Relaxed crystal structures

Mg4Rh7P6 (Im-3m), relaxed in PBE:
{"group": "Im-3m", "cell": {"a": 7.898}, "sites": [["Mg", "8c", 0.25, 0.25, 0.25], ["Rh", "2a", 0, 0, 0], ["Rh", "12d", 0.25, 0, 0.5], ["P", "12e", 0.319, 0, 0]]}

Sc4Rh7Ge6 (Im-3m), relaxed in PBE:
{"group": "Im-3m", "cell": {"a": 8.176}, "sites": [["Sc", "8c", 0.25, 0.25, 0.25], ["Rh", "2a", 0, 0, 0], ["Rh", "12d", 0.25, 0, 0.5], ["Ge", "12e", 0.3142, 0, 0]]}

Ca4Rh7As6 (Im-3m), relaxed in PBE:
{"group": "Im-3m", "cell": {"a": 8.397}, "sites": [["Ca", "8c", 0.25, 0.25, 0.25], ["Rh", "2a", 0, 0, 0], ["Rh", "12d", 0.25, 0, 0.5], ["As", "12e", 0.3225, 0, 0]]}

Sc4Rh7Si6 (Im-3m), relaxed in PBE:
{"group": "Im-3m", "cell": {"a": 8.039}, "sites": [["Sc", "8c", 0.25, 0.25, 0.25], ["Rh", "2a", 0, 0, 0], ["Rh", "12d", 0.25, 0, 0.5], ["Si", "12e", 0.32, 0, 0]]}

Sc4Pt7Al6 (Im-3m), relaxed in PBE:
{"group": "Im-3m", "cell": {"a": 8.281}, "sites": [["Sc", "8c", 0.25, 0.25, 0.25], ["Pt", "2a", 0, 0, 0], ["Pt", "12d", 0.25, 0, 0.5], ["Al", "12e", 0.3135, 0, 0]]}

Lu4Pt7Al6 (Im-3m), relaxed in PBE:
{"group": "Im-3m", "cell": {"a": 8.431}, "sites": [["Lu", "8c", 0.25, 0.25, 0.25], ["Pt", "2a", 0, 0, 0], ["Pt", "12d", 0.25, 0, 0.5], ["Al", "12e", 0.3183, 0, 0]]}

Y4Pt7Al6 (Im-3m), relaxed in PBE:
{"group": "Im-3m", "cell": {"a": 8.523}, "sites": [["Y", "8c", 0.25, 0.25, 0.25], ["Pt", "2a", 0, 0, 0], ["Pt", "12d", 0.25, 0, 0.5], ["Al", "12e", 0.3227, 0, 0]]}

Sc4Rh7P6 (Im-3m), relaxed in PBE:
{"group": "Im-3m", "cell": {"a": 7.965}, "sites": [["Sc", "8c", 0.25, 0.25, 0.25], ["Rh", "2a", 0, 0, 0], ["Rh", "12d", 0.25, 0, 0.5], ["P", "12e", 0.3186, 0, 0]]}

Sc4Pt6Al7 (Im-3m), relaxed in PBE:
{"group": "Im-3m", "cell": {"a": 8.344}, "sites": [["Sc", "8c", 0.25, 0.25, 0.25], ["Al", "2a", 0, 0, 0], ["Al", "12d", 0.25, 0, 0.5], ["Pt", "12e", 0.3142, 0, 0]]}

Er4Pt7Al6 (Im-3m), relaxed in PBE:
{"group": "Im-3m", "cell": {"a": 8.477}, "sites": [["Er", "8c", 0.25, 0.25, 0.25], ["Pt", "2a", 0, 0, 0], ["Pt", "12d", 0.25, 0, 0.5], ["Al", "12e", 0.3206, 0, 0]]}

Sm4Pt7Al6 (Im-3m), relaxed in PBE:
{"group": "Im-3m", "cell": {"a": 8.626}, "sites": [["Sm", "8c", 0.25, 0.25, 0.25], ["Pt", "2a", 0, 0, 0], ["Pt", "12d", 0.25, 0, 0.5], ["Al", "12e", 0.3272, 0, 0]]}

Tm4Pt7Al6 (Im-3m), relaxed in PBE:
{"group": "Im-3m", "cell": {"a": 8.456}, "sites": [["Tm", "8c", 0.25, 0.25, 0.25], ["Pt", "2a", 0, 0, 0], ["Pt", "12d", 0.25, 0, 0.5], ["Al", "12e", 0.3196, 0, 0]]}
